Relaxed structures from a DFT study of these cases:
- a 2-atom Mo cluster on α-cristobalite SiO2(101) with 4.9 single silanols per nm²
- a single Mo adatom on α-cristobalite SiO2(101) with 4.9 single silanols per nm²
- a 3-atom Mo cluster on α-cristobalite SiO2(101) with 4.9 single silanols per nm²
- a 4-atom Mo cluster on α-cristobalite SiO2(101) with 4.9 single silanols per nm²
- a 5-atom Mo cluster on α-cristobalite SiO2(101) with 4.9 single silanols per nm²
- a 6-atom Mo cluster on α-cristobalite SiO2(101) with 4.9 single silanols per nm²

They can include metastable forms and reference structures, such as a clean host or a free molecule. Learned potentials proposed many of the starting structures, and made any amorphous part.

A slab (H16Mo5O64Si32), relaxed in PBEsol with the first 40 atoms held:
117
Lattice="12.8567 0 0 -2.0524 12.6918 0 0 0 26.8" pbc="T T F"
H 7.08 2.814 2
H 3.353 5.987 2
H -0.375 9.16 2
H 8.755 12.333 2
H 1.73 0.184 2.474
H 10.859 3.357 2.474
H 7.132 6.53 2.474
H 3.405 9.703 2.474
O 5.86 1.102 3.332
O 2.133 4.275 3.332
O 11.262 7.448 3.332
O 7.535 10.621 3.332
Si 6.589 2.542 3.355
Si 2.862 5.715 3.355
Si -0.866 8.888 3.355
Si 8.264 12.061 3.355
Si 2.254 0.294 3.843
O 9.267 0.518 3.774
Si 11.383 3.467 3.843
O 5.539 3.691 3.774
Si 7.656 6.64 3.843
O 1.812 6.864 3.774
Si 3.929 9.813 3.843
O 10.941 10.037 3.774
O 0 2.816 3.898
O 9.129 5.989 3.898
O 5.402 9.162 3.898
O 1.675 12.335 3.898
Si 5.232 0.017 4.345
O 2.383 1.84 4.29
Si 1.505 3.19 4.345
O 11.512 5.013 4.29
Si 10.634 6.363 4.345
O 7.785 8.186 4.29
Si 6.907 9.536 4.345
O 4.058 11.359 4.29
O 7.806 2.578 4.414
O 4.078 5.75 4.414
O 0.351 8.923 4.414
O 9.48 12.096 4.414
Si 1.655 8.064 4.85
Si 9.107 1.717 4.868
O 10.413 2.676 4.88
Si 5.378 4.889 4.862
O 6.683 5.85 4.881
O 2.958 9.024 4.88
Si 10.788 11.237 4.865
O -0.769 12.201 4.877
O 5.243 0.698 5.815
O 1.515 3.837 5.833
O 10.634 6.977 5.853
O 6.915 10.145 5.853
O 1.479 7.439 6.334
O 8.923 1.136 6.375
O 5.167 4.31 6.363
O 10.657 10.647 6.37
Si 4.606 0.526 7.287
O 0.072 2.228 7.332
Si 0.873 3.632 7.304
O 9.141 5.375 7.326
Si 9.968 6.769 7.32
Si 6.308 9.963 7.341
O 1.756 11.811 7.341
O 5.495 8.561 7.43
O 3.597 1.737 7.641
O -0.131 4.865 7.636
O 9.011 8.031 7.67
O 5.295 11.193 7.66
Si 2.024 7.76 7.829
Si 9.45 1.362 7.904
Si 5.704 4.508 7.886
Si -1.696 10.912 7.9
O 2.211 9.349 8.026
O 10.908 0.705 8.129
O 7.149 3.816 8.079
O 3.448 7.039 8.09
O 5.883 6.083 8.239
O -0.225 10.284 8.189
O -1.563 12.489 8.215
O 9.588 2.936 8.252
O 5.815 0.569 8.37
Si 12.444 1.127 8.437
O 2.044 3.703 8.422
Si 8.668 4.263 8.423
Si 4.982 7.405 8.442
Si 1.328 10.655 8.396
O 11.115 6.733 8.473
O 7.481 10 8.457
Si 3.358 2.846 8.812
Si -0.359 5.969 8.797
O 0.872 7.092 8.796
Si 8.832 9.168 8.83
Si 5.047 12.357 8.765
O 8.405 0.609 8.906
O 4.658 3.808 8.908
O 10.103 10.171 8.874
O -0.275 1.695 9.947
O 8.732 4.838 9.938
O 1.738 11.193 9.921
O 5.14 7.911 10.022
H 2.719 11.37 10.025
O 2.971 2.17 10.248
O 4.527 11.704 10.187
H 0.625 1.834 10.296
O -0.37 5.44 10.333
O 8.553 8.531 10.302
H 9.592 4.886 10.388
H 6.054 7.838 10.374
H 5.023 10.975 10.598
H 3.607 1.582 10.684
H 0.577 5.314 10.811
H 9.347 8.384 10.863
Mo 1.05 7.448 10.968
Mo 3.352 7.57 11.612
Mo 1.261 9.751 11.683
Mo 2.678 5.699 12
Mo -0.617 9.065 11.969

A slab (H16Mo5O64Si32), relaxed in rev-vdW-DF2 with the first 40 atoms held:
117
Lattice="12.8567 0 0 -2.0524 12.6918 0 0 0 26.8" pbc="T T F"
H 7.08 2.814 2
H 3.353 5.987 2
H -0.375 9.16 2
H 8.755 12.333 2
H 1.73 0.184 2.474
H 10.859 3.357 2.474
H 7.132 6.53 2.474
H 3.405 9.703 2.474
O 5.86 1.102 3.332
O 2.133 4.275 3.332
O 11.262 7.448 3.332
O 7.535 10.621 3.332
Si 6.589 2.542 3.355
Si 2.862 5.715 3.355
Si -0.866 8.888 3.355
Si 8.264 12.061 3.355
Si 2.254 0.294 3.843
O 9.267 0.518 3.774
Si 11.383 3.467 3.843
O 5.539 3.691 3.774
Si 7.656 6.64 3.843
O 1.812 6.864 3.774
Si 3.929 9.813 3.843
O 10.941 10.037 3.774
O 0 2.816 3.898
O 9.129 5.989 3.898
O 5.402 9.162 3.898
O 1.675 12.335 3.898
Si 5.232 0.017 4.345
O 2.383 1.84 4.29
Si 1.505 3.19 4.345
O 11.512 5.013 4.29
Si 10.634 6.363 4.345
O 7.785 8.186 4.29
Si 6.907 9.536 4.345
O 4.058 11.359 4.29
O 7.806 2.578 4.414
O 4.078 5.75 4.414
O 0.351 8.923 4.414
O 9.48 12.096 4.414
Si 9.106 1.714 4.872
O 10.415 2.675 4.89
Si 5.378 4.887 4.869
O 6.685 5.85 4.891
Si 1.653 8.06 4.859
O 2.96 9.023 4.89
Si 10.785 11.234 4.872
O -0.767 12.198 4.888
O 5.244 0.702 5.818
O 1.523 3.842 5.835
O 10.634 6.999 5.847
O 6.915 10.173 5.843
O 1.47 7.426 6.346
O 8.907 1.119 6.373
O 5.166 4.29 6.365
O 10.629 10.636 6.376
Si 4.595 0.519 7.288
O 0.088 2.199 7.316
Si 0.871 3.62 7.301
O 9.165 5.362 7.311
Si 9.961 6.78 7.311
Si 6.287 9.975 7.323
O 1.756 11.789 7.322
O 5.499 8.551 7.382
O 3.574 1.727 7.637
O -0.153 4.846 7.625
O 8.975 8.021 7.666
O 5.257 11.191 7.654
Si 2.031 7.726 7.844
Si 9.456 1.337 7.897
Si 5.719 4.494 7.886
Si -1.705 10.876 7.908
O 10.917 0.665 8.095
O 7.169 3.798 8.073
O 3.466 7.017 8.096
O 2.214 9.318 8.056
O 9.618 2.915 8.243
O 5.91 6.074 8.225
O -0.232 10.228 8.155
O -1.548 12.454 8.238
O 5.795 0.564 8.388
Si 12.45 1.097 8.422
O 2.034 3.696 8.434
Si 8.695 4.245 8.411
Si 5.007 7.402 8.422
O 7.461 10.022 8.444
Si 1.316 10.632 8.377
O 11.125 6.771 8.455
Si 3.357 2.839 8.819
Si -0.373 5.962 8.778
O 0.898 7.034 8.828
Si 8.794 9.162 8.827
Si 5.035 12.352 8.778
O 8.405 0.596 8.905
O 4.667 3.795 8.91
O 10.091 10.137 8.89
O 12.561 1.692 9.932
O 8.777 4.836 9.926
O 1.663 11.181 9.914
O 5.186 7.943 9.989
H 2.628 11.375 10.051
O 4.548 11.699 10.21
H 0.587 1.74 10.341
O 2.989 2.152 10.256
O -0.478 5.391 10.305
H 6.109 7.912 10.325
O 8.456 8.514 10.287
H 9.625 4.806 10.399
H 5.065 10.991 10.63
H 0.37 5.076 10.748
H 3.684 1.705 10.765
H 9.215 8.277 10.86
Mo 1.089 7.408 11.045
Mo 3.415 7.596 11.683
Mo 1.205 9.731 11.744
Mo -0.654 8.973 12.049
Mo 2.763 5.715 12.099

A slab (H16Mo5O64Si32), relaxed in PBEsol with the first 40 atoms held:
117
Lattice="12.8567 0 0 -2.0524 12.6918 0 0 0 26.8" pbc="T T F"
H 7.08 2.814 2
H 3.353 5.987 2
H -0.375 9.16 2
H 8.755 12.333 2
H 1.73 0.184 2.474
H 10.859 3.357 2.474
H 7.132 6.53 2.474
H 3.405 9.703 2.474
O 5.86 1.102 3.332
O 2.133 4.275 3.332
O 11.262 7.448 3.332
O 7.535 10.621 3.332
Si 6.589 2.542 3.355
Si 2.862 5.715 3.355
Si -0.866 8.888 3.355
Si 8.264 12.061 3.355
Si 2.254 0.294 3.843
O 9.267 0.518 3.774
Si 11.383 3.467 3.843
O 5.539 3.691 3.774
Si 7.656 6.64 3.843
O 1.812 6.864 3.774
Si 3.929 9.813 3.843
O 10.941 10.037 3.774
O 0 2.816 3.898
O 9.129 5.989 3.898
O 5.402 9.162 3.898
O 1.675 12.335 3.898
Si 5.232 0.017 4.345
O 2.383 1.84 4.29
Si 1.505 3.19 4.345
O 11.512 5.013 4.29
Si 10.634 6.363 4.345
O 7.785 8.186 4.29
Si 6.907 9.536 4.345
O 4.058 11.359 4.29
O 7.806 2.578 4.414
O 4.078 5.75 4.414
O 0.351 8.923 4.414
O 9.48 12.096 4.414
Si 9.11 1.721 4.86
O 10.415 2.679 4.88
Si 5.378 4.89 4.88
O 6.687 5.847 4.879
Si 1.646 8.063 4.865
O 2.964 9.008 4.884
Si 10.778 11.239 4.856
O -0.766 12.188 4.884
O 1.55 3.826 5.829
O 10.675 7.009 5.832
O 6.891 10.148 5.848
O 5.344 0.618 5.853
O 8.956 1.149 6.373
O 5.197 4.362 6.41
O 1.364 7.509 6.364
O 10.512 10.684 6.358
O 0.146 2.059 7.206
O 9.255 5.273 7.209
O 1.966 11.528 7.225
Si 4.75 0.289 7.329
Si 0.916 3.492 7.274
Si 10.057 6.679 7.284
Si 6.353 9.903 7.356
O 5.66 8.436 7.451
O 3.651 1.452 7.639
O -0.142 4.658 7.65
O 9.006 7.843 7.705
O 5.345 11.076 7.796
Si 9.441 1.374 7.902
O 3.421 7.014 7.905
Si 1.925 7.625 7.885
O -0.244 10.215 7.875
Si -1.724 10.839 7.85
Si 5.657 4.491 7.973
O 10.91 0.746 8.219
O 7.164 3.926 8.177
O 9.57 2.932 8.324
O 7.648 10 8.35
Si 1.254 10.586 8.348
O -1.628 12.376 8.34
Si 12.483 1.092 8.414
O 2.099 3.498 8.38
Si 8.714 4.305 8.408
O 11.227 6.704 8.404
O 2.037 9.157 8.408
O 5.847 0.332 8.525
O 5.718 6.026 8.502
Si 4.886 7.42 8.467
Si 3.388 2.584 8.771
Si -0.339 5.795 8.792
Si 8.892 9.057 8.751
O 8.395 0.611 8.891
O 4.661 3.588 8.89
O 0.96 6.761 8.874
O 10.214 9.968 8.874
Si 5.026 12.064 9.089
H 3.828 9.848 9.713
O -0.097 1.83 9.85
O 8.961 5.054 9.847
O 1.253 11.348 9.793
O 4.664 8.108 9.924
O 3.786 10.802 9.988
H 0.846 1.798 10.138
H 2.188 11.238 10.142
H 3.194 0.893 10.221
O 2.944 1.84 10.165
H 9.889 5.011 10.164
O -0.738 5.082 10.211
H -0.447 4.154 10.313
O 8.522 8.482 10.272
H 8.551 7.513 10.407
H 5.372 8.618 10.439
Mo 8.946 0.047 10.926
Mo 7.329 10.193 11.348
Mo 5.263 11.12 11.459
Mo 8.155 0.491 12.952
Mo 7.435 11.399 13.288

A slab (H16Mo5O64Si32), relaxed in rev-vdW-DF2 with the first 40 atoms held:
117
Lattice="12.8567 0 0 -2.0524 12.6918 0 0 0 26.8" pbc="T T F"
H 7.08 2.814 2
H 3.353 5.987 2
H -0.375 9.16 2
H 8.755 12.333 2
H 1.73 0.184 2.474
H 10.859 3.357 2.474
H 7.132 6.53 2.474
H 3.405 9.703 2.474
O 5.86 1.102 3.332
O 2.133 4.275 3.332
O 11.262 7.448 3.332
O 7.535 10.621 3.332
Si 6.589 2.542 3.355
Si 2.862 5.715 3.355
Si -0.866 8.888 3.355
Si 8.264 12.061 3.355
Si 2.254 0.294 3.843
O 9.267 0.518 3.774
Si 11.383 3.467 3.843
O 5.539 3.691 3.774
Si 7.656 6.64 3.843
O 1.812 6.864 3.774
Si 3.929 9.813 3.843
O 10.941 10.037 3.774
O 0 2.816 3.898
O 9.129 5.989 3.898
O 5.402 9.162 3.898
O 1.675 12.335 3.898
Si 5.232 0.017 4.345
O 2.383 1.84 4.29
Si 1.505 3.19 4.345
O 11.512 5.013 4.29
Si 10.634 6.363 4.345
O 7.785 8.186 4.29
Si 6.907 9.536 4.345
O 4.058 11.359 4.29
O 7.806 2.578 4.414
O 4.078 5.75 4.414
O 0.351 8.923 4.414
O 9.48 12.096 4.414
Si 9.108 1.716 4.863
O 10.416 2.677 4.89
Si 5.38 4.89 4.878
O 6.689 5.851 4.89
Si 1.645 8.06 4.867
O 2.963 9.012 4.895
Si 10.775 11.234 4.861
O -0.766 12.187 4.894
O 1.55 3.825 5.838
O 10.673 7.028 5.83
O 6.905 10.18 5.837
O 5.308 0.62 5.863
O 8.93 1.116 6.363
O 5.209 4.327 6.396
O 1.378 7.458 6.352
O 10.501 10.644 6.351
O 0.18 2.053 7.243
O 9.312 5.266 7.226
Si 0.927 3.501 7.295
Si 10.076 6.696 7.295
Si 6.362 9.943 7.345
O 1.945 11.572 7.321
Si 4.74 0.331 7.365
O 5.654 8.478 7.424
O 3.66 1.51 7.708
O -0.146 4.658 7.676
O 8.999 7.834 7.737
O -0.219 10.113 7.807
Si -1.687 10.78 7.828
O 5.357 11.119 7.79
Si 9.48 1.328 7.874
Si 5.737 4.489 7.936
O 3.483 6.945 7.863
Si 1.989 7.58 7.856
O 10.943 0.648 8.117
O 7.227 3.863 8.117
O 9.662 2.892 8.274
O 2.133 9.13 8.326
O 7.655 10.022 8.346
O -1.551 12.329 8.288
Si 12.505 1.015 8.387
O 2.103 3.536 8.415
Si 8.775 4.249 8.389
O 5.858 6.044 8.403
O 11.263 6.743 8.405
Si 4.946 7.393 8.417
Si 1.257 10.513 8.352
O 5.87 0.39 8.536
Si 3.427 2.677 8.818
Si -0.313 5.822 8.803
Si 8.886 9.071 8.766
O 8.433 0.621 8.906
O 4.713 3.67 8.898
O 1.019 6.751 8.873
O 10.236 9.95 8.88
Si 5.034 12.095 9.097
H 3.825 9.886 9.641
O -0.174 1.687 9.874
O 8.978 4.949 9.861
O 4.704 8.02 9.904
O 1.125 11.116 9.861
O 3.81 10.819 9.963
H 9.89 4.901 10.215
O -0.722 5.158 10.248
H 0.719 1.604 10.263
O 3.038 2.052 10.284
O 8.479 8.533 10.297
H 2.023 11.133 10.267
H 5.396 8.51 10.429
H -0.317 4.301 10.47
H 8.686 7.61 10.539
H 3.626 1.368 10.647
Mo 8.941 0.101 10.973
Mo 7.333 10.248 11.484
Mo 5.253 11.15 11.49
Mo 8.062 0.601 12.961
Mo 7.357 11.529 13.41

A slab (H16Mo6O64Si32), relaxed in r2SCAN+rVV10 with the first 40 atoms held:
118
Lattice="12.8567 0 0 -2.0524 12.6918 0 0 0 26.8" pbc="T T F"
H 7.08 2.814 2
H 3.353 5.987 2
H -0.375 9.16 2
H 8.755 12.333 2
H 1.73 0.184 2.474
H 10.859 3.357 2.474
H 7.132 6.53 2.474
H 3.405 9.703 2.474
O 5.86 1.102 3.332
O 2.133 4.275 3.332
O 11.262 7.448 3.332
O 7.535 10.621 3.332
Si 6.589 2.542 3.355
Si 2.862 5.715 3.355
Si -0.866 8.888 3.355
Si 8.264 12.061 3.355
Si 2.254 0.294 3.843
O 9.267 0.518 3.774
Si 11.383 3.467 3.843
O 5.539 3.691 3.774
Si 7.656 6.64 3.843
O 1.812 6.864 3.774
Si 3.929 9.813 3.843
O 10.941 10.037 3.774
O 0 2.816 3.898
O 9.129 5.989 3.898
O 5.402 9.162 3.898
O 1.675 12.335 3.898
Si 5.232 0.017 4.345
O 2.383 1.84 4.29
Si 1.505 3.19 4.345
O 11.512 5.013 4.29
Si 10.634 6.363 4.345
O 7.785 8.186 4.29
Si 6.907 9.536 4.345
O 4.058 11.359 4.29
O 7.806 2.578 4.414
O 4.078 5.75 4.414
O 0.351 8.923 4.414
O 9.48 12.096 4.414
Si 5.372 4.892 4.835
Si 1.652 8.068 4.842
Si 9.099 1.718 4.856
O 10.408 2.669 4.866
O 6.68 5.843 4.867
O 2.956 9.019 4.866
Si 10.779 11.238 4.857
O -0.773 12.189 4.865
O 5.218 0.68 5.827
O 1.581 3.817 5.821
O 6.969 10.163 5.828
O 10.707 6.945 5.858
O 5.11 4.293 6.305
O 1.453 7.493 6.336
O 8.857 1.161 6.352
O 10.592 10.658 6.357
O 0.24 2.049 7.227
Si 4.675 0.437 7.334
Si 0.977 3.485 7.272
O 9.332 5.235 7.303
Si 10.118 6.645 7.328
O 5.661 8.418 7.281
Si 6.389 9.86 7.296
O 1.881 11.675 7.295
O -0.099 4.663 7.596
O 9.102 7.834 7.713
O 5.326 11.002 7.683
O 7.198 3.764 7.82
Si 5.729 4.425 7.777
Si 2.052 7.658 7.826
O 10.928 0.675 7.881
Si 9.439 1.279 7.86
O 3.717 1.604 7.867
O 3.526 7.019 7.93
Si -1.719 10.814 7.877
O -0.223 10.22 8.009
O 5.904 5.973 8.24
Si 12.43 1.053 8.327
Si 8.672 4.177 8.34
Si 5.056 7.349 8.326
O 2.151 9.209 8.27
Si 1.306 10.59 8.346
O -1.65 12.355 8.337
O 5.924 0.394 8.362
O 9.532 2.815 8.363
O 2.12 3.577 8.401
O 7.581 9.882 8.385
O 11.286 6.6 8.468
Si -0.191 5.804 8.727
O 4.765 3.706 8.85
O 1.06 6.818 8.8
Si 8.877 9.008 8.807
Si 5.125 12.177 8.779
O 8.496 0.415 8.851
O 10.176 9.959 8.858
Si 3.358 2.691 9.089
O 12.388 1.78 9.779
O 8.638 4.786 9.846
O 5.235 7.984 9.825
O 1.394 11.235 9.848
H 2.561 0.372 9.883
O 2.254 1.291 9.97
H 8.619 5.739 9.981
H 0.39 1.708 10.232
O -0.077 5.053 10.206
H 2.283 11.351 10.208
O 4.737 11.508 10.216
H -0.615 4.255 10.329
O 8.607 8.32 10.257
H 5.089 10.629 10.386
H 4.943 7.325 10.501
H 7.686 8.327 10.539
Mo 2.09 4.592 11.039
Mo 4.827 4.372 11.059
Mo 2.929 2.571 11.507
Mo 3.672 5.894 12.432
Mo 4.691 3.407 13.151
Mo 2.608 4.282 13.612

A slab (H16Mo6O64Si32), relaxed in r2SCAN+rVV10 with the first 40 atoms held:
118
Lattice="12.8567 0 0 -2.0524 12.6918 0 0 0 26.8" pbc="T T F"
H 7.08 2.814 2
H 3.353 5.987 2
H -0.375 9.16 2
H 8.755 12.333 2
H 1.73 0.184 2.474
H 10.859 3.357 2.474
H 7.132 6.53 2.474
H 3.405 9.703 2.474
O 5.86 1.102 3.332
O 2.133 4.275 3.332
O 11.262 7.448 3.332
O 7.535 10.621 3.332
Si 6.589 2.542 3.355
Si 2.862 5.715 3.355
Si -0.866 8.888 3.355
Si 8.264 12.061 3.355
Si 2.254 0.294 3.843
O 9.267 0.518 3.774
Si 11.383 3.467 3.843
O 5.539 3.691 3.774
Si 7.656 6.64 3.843
O 1.812 6.864 3.774
Si 3.929 9.813 3.843
O 10.941 10.037 3.774
O 0 2.816 3.898
O 9.129 5.989 3.898
O 5.402 9.162 3.898
O 1.675 12.335 3.898
Si 5.232 0.017 4.345
O 2.383 1.84 4.29
Si 1.505 3.19 4.345
O 11.512 5.013 4.29
Si 10.634 6.363 4.345
O 7.785 8.186 4.29
Si 6.907 9.536 4.345
O 4.058 11.359 4.29
O 7.806 2.578 4.414
O 4.078 5.75 4.414
O 0.351 8.923 4.414
O 9.48 12.096 4.414
Si 1.642 8.063 4.846
Si 9.107 1.722 4.855
O 10.41 2.675 4.864
Si 5.377 4.893 4.857
O 6.68 5.848 4.863
O 2.952 9.012 4.868
Si 10.782 11.238 4.854
O -0.774 12.194 4.864
O 5.238 0.647 5.827
O 1.544 3.84 5.819
O 10.685 7.018 5.814
O 6.923 10.14 5.847
O 1.363 7.474 6.321
O 8.935 1.175 6.369
O 5.192 4.337 6.363
O 10.605 10.664 6.355
O 0.169 2.115 7.224
O 9.249 5.314 7.188
Si 10.029 6.733 7.249
Si 4.616 0.396 7.291
Si 0.9 3.558 7.266
O 5.484 8.503 7.318
Si 6.295 9.901 7.315
O 1.811 11.656 7.317
O -0.159 4.724 7.618
O 8.994 7.923 7.596
O 3.591 1.588 7.652
O 5.315 11.137 7.668
Si 1.919 7.619 7.829
Si 9.456 1.381 7.892
Si 5.685 4.53 7.897
O 3.388 6.959 7.893
Si -1.732 10.845 7.881
O 10.929 0.767 8.101
O 7.169 3.932 8.099
O -0.265 10.212 8.089
O 9.551 2.941 8.303
O 5.782 6.088 8.321
O 2.085 9.168 8.254
O -1.62 12.402 8.287
O 5.826 0.46 8.362
Si 12.48 1.103 8.373
O 2.065 3.607 8.386
Si 8.709 4.316 8.353
O 11.184 6.746 8.377
Si 4.864 7.418 8.355
O 7.476 9.883 8.425
Si 1.284 10.565 8.4
Si 8.822 9.053 8.74
Si 3.373 2.74 8.774
O 4.662 3.711 8.844
Si -0.374 5.859 8.756
O 0.918 6.833 8.832
O 10.078 10.053 8.83
Si 5.096 12.314 8.753
O 8.431 0.584 8.856
O -0.165 1.807 9.826
O 8.9 5.087 9.782
O 4.732 8.068 9.834
O 1.58 11.222 9.856
H 8.606 7.278 10.094
H 0.726 1.745 10.198
O 2.993 2.076 10.21
H 9.774 5.008 10.191
O -0.742 5.163 10.178
O 8.664 8.247 10.173
O 4.794 11.674 10.232
H -0.38 4.288 10.357
H 3.848 11.476 10.387
H 3.528 1.351 10.547
H 5.458 8.128 10.517
H 1.778 10.632 10.624
Mo 3.409 8.542 11.947
Mo 7.803 8.954 12.249
Mo 5.363 10.852 12.303
Mo 3.028 10.287 13.134
Mo 5.613 8.662 13.151
Mo 7.606 10.933 13.158

A slab (H16Mo6O64Si32), relaxed in r2SCAN+rVV10 with the first 40 atoms held:
118
Lattice="12.8567 0 0 -2.0524 12.6918 0 0 0 26.8" pbc="T T F"
H 7.08 2.814 2
H 3.353 5.987 2
H -0.375 9.16 2
H 8.755 12.333 2
H 1.73 0.184 2.474
H 10.859 3.357 2.474
H 7.132 6.53 2.474
H 3.405 9.703 2.474
O 5.86 1.102 3.332
O 2.133 4.275 3.332
O 11.262 7.448 3.332
O 7.535 10.621 3.332
Si 6.589 2.542 3.355
Si 2.862 5.715 3.355
Si -0.866 8.888 3.355
Si 8.264 12.061 3.355
Si 2.254 0.294 3.843
O 9.267 0.518 3.774
Si 11.383 3.467 3.843
O 5.539 3.691 3.774
Si 7.656 6.64 3.843
O 1.812 6.864 3.774
Si 3.929 9.813 3.843
O 10.941 10.037 3.774
O 0 2.816 3.898
O 9.129 5.989 3.898
O 5.402 9.162 3.898
O 1.675 12.335 3.898
Si 5.232 0.017 4.345
O 2.383 1.84 4.29
Si 1.505 3.19 4.345
O 11.512 5.013 4.29
Si 10.634 6.363 4.345
O 7.785 8.186 4.29
Si 6.907 9.536 4.345
O 4.058 11.359 4.29
O 7.806 2.578 4.414
O 4.078 5.75 4.414
O 0.351 8.923 4.414
O 9.48 12.096 4.414
Si 1.645 8.054 4.846
Si 10.782 11.241 4.841
Si 9.103 1.716 4.855
O 10.407 2.671 4.867
Si 5.37 4.892 4.852
O 6.676 5.848 4.865
O 2.932 9.037 4.852
O -0.771 12.194 4.868
O 5.258 0.69 5.811
O 1.483 3.868 5.821
O 10.685 6.944 5.849
O 6.989 10.232 5.802
O 5.154 4.298 6.339
O 1.489 7.406 6.316
O 10.622 10.659 6.346
O 8.924 1.118 6.352
O 9.078 5.283 7.141
O 4.03 7.33 7.108
O 0.227 2.112 7.235
Si 9.948 6.641 7.247
Si 4.791 0.448 7.329
Si 0.909 3.597 7.309
Si 6.657 10.024 7.358
O 2.117 11.663 7.43
Si 2.492 7.572 7.583
O 9.036 7.947 7.558
O 6.272 8.49 7.587
Si 9.519 1.33 7.847
O 3.694 1.541 7.765
Si 5.731 4.442 7.844
O -0.137 4.712 7.819
O -0.018 10.252 7.79
Si -1.519 10.815 7.787
O 5.512 11.068 7.797
O 10.997 0.696 7.97
O 7.154 3.691 7.958
O 2.402 9.15 8.003
O 9.623 2.902 8.201
Si 5.24 7.414 8.174
O 6.064 0.546 8.309
Si 12.528 1.042 8.306
Si 8.649 4.198 8.284
O 5.978 5.98 8.261
O 7.976 10.252 8.295
Si 1.507 10.435 8.255
O -1.53 12.353 8.275
O 2.121 3.541 8.369
O 10.97 6.513 8.49
Si 9.058 9.116 8.664
Si 3.437 2.743 8.817
O 2.272 6.575 8.798
O 10.517 9.831 8.809
Si 5.218 12.299 8.814
O 8.583 0.543 8.911
O 4.699 3.745 8.87
Si -0.628 5.623 9.133
O 4.857 7.973 9.653
O -0.246 1.703 9.805
O 8.713 4.874 9.756
O 1.532 10.791 9.892
H 11.756 3.46 9.964
O 11.499 4.388 10.131
H 4.152 7.527 10.139
H 0.631 1.731 10.208
H 9.582 4.788 10.184
O 8.955 8.453 10.16
H 2.386 11.126 10.213
O 4.706 11.684 10.236
O 3.166 2.068 10.276
H 8.497 7.61 10.267
Mo 1.091 6.985 10.361
Mo 11.464 8.098 10.497
H 5.106 10.858 10.524
H 3.362 2.606 11.047
Mo 0.492 9.256 11.217
Mo -0.384 5.82 11.71
Mo 11.57 7.795 12.806
Mo 1.012 7.743 12.913

A slab (H16Mo6O64Si32), relaxed in r2SCAN+rVV10 with the first 40 atoms held:
118
Lattice="12.8567 0 0 -2.0524 12.6918 0 0 0 26.8" pbc="T T F"
H 7.08 2.814 2
H 3.353 5.987 2
H -0.375 9.16 2
H 8.755 12.333 2
H 1.73 0.184 2.474
H 10.859 3.357 2.474
H 7.132 6.53 2.474
H 3.405 9.703 2.474
O 5.86 1.102 3.332
O 2.133 4.275 3.332
O 11.262 7.448 3.332
O 7.535 10.621 3.332
Si 6.589 2.542 3.355
Si 2.862 5.715 3.355
Si -0.866 8.888 3.355
Si 8.264 12.061 3.355
Si 2.254 0.294 3.843
O 9.267 0.518 3.774
Si 11.383 3.467 3.843
O 5.539 3.691 3.774
Si 7.656 6.64 3.843
O 1.812 6.864 3.774
Si 3.929 9.813 3.843
O 10.941 10.037 3.774
O 0 2.816 3.898
O 9.129 5.989 3.898
O 5.402 9.162 3.898
O 1.675 12.335 3.898
Si 5.232 0.017 4.345
O 2.383 1.84 4.29
Si 1.505 3.19 4.345
O 11.512 5.013 4.29
Si 10.634 6.363 4.345
O 7.785 8.186 4.29
Si 6.907 9.536 4.345
O 4.058 11.359 4.29
O 7.806 2.578 4.414
O 4.078 5.75 4.414
O 0.351 8.923 4.414
O 9.48 12.096 4.414
Si 9.107 1.719 4.845
Si 5.377 4.894 4.839
O 10.403 2.682 4.866
O 6.684 5.847 4.865
Si 1.652 8.064 4.855
O 2.954 9.021 4.865
Si 10.782 11.24 4.85
O -0.774 12.194 4.864
O 5.244 0.686 5.805
O 1.558 3.819 5.834
O 6.899 10.191 5.828
O 10.616 6.934 5.858
O 8.942 1.107 6.332
O 5.171 4.298 6.314
O 10.607 10.659 6.349
O 1.463 7.495 6.354
O 0.079 2.174 7.219
O 1.794 11.692 7.248
Si 4.605 0.433 7.259
Si 0.907 3.566 7.288
O 5.572 8.477 7.278
Si 6.302 9.915 7.303
Si 10.043 6.779 7.355
O 9.224 5.388 7.524
O 3.588 1.616 7.637
O -0.091 4.795 7.626
O 9.063 8.017 7.674
O 5.239 11.058 7.739
Si 9.476 1.303 7.846
Si 5.667 4.496 7.835
Si 2.008 7.681 7.871
Si -1.699 10.88 7.857
O 7.124 3.795 8.01
O 3.48 7.044 8.035
O 10.944 0.69 8.078
O -0.243 10.224 8.066
O 9.568 2.878 8.203
O 5.885 6.051 8.211
O -1.544 12.448 8.211
O 5.823 0.443 8.317
Si 12.48 1.102 8.347
O 2.136 9.244 8.26
Si 8.635 4.173 8.393
O 11.262 6.821 8.412
Si 5.016 7.406 8.365
O 7.5 9.975 8.385
Si 1.299 10.619 8.36
O 2.011 3.503 8.463
O 8.452 0.513 8.81
Si 3.39 2.708 8.841
O 4.585 3.808 8.786
Si -0.296 5.921 8.773
Si 8.835 9.17 8.791
Si 5.071 12.308 8.752
O 0.991 6.897 8.854
O 10.114 10.155 8.859
O -0.197 1.743 9.833
O 1.602 11.204 9.849
O 5.128 8.018 9.862
O 8.572 4.54 10.014
H 1.382 12.119 10.069
H 0.693 1.711 10.206
O -0.653 5.229 10.201
O 3.308 2.014 10.269
H 6.001 8.07 10.266
O 8.518 8.529 10.25
O 4.834 11.79 10.313
H -0.218 4.398 10.411
H 4.071 11.203 10.425
H 9.404 4.757 10.457
H 9.249 8.322 10.836
Mo 7.181 3.306 11.433
Mo 4.83 2.128 11.67
Mo 6.721 0.836 11.819
H 4.983 0.465 12.515
Mo 5.677 3.868 13.192
Mo 7.998 2.351 13.38
Mo 5.943 1.831 14.199
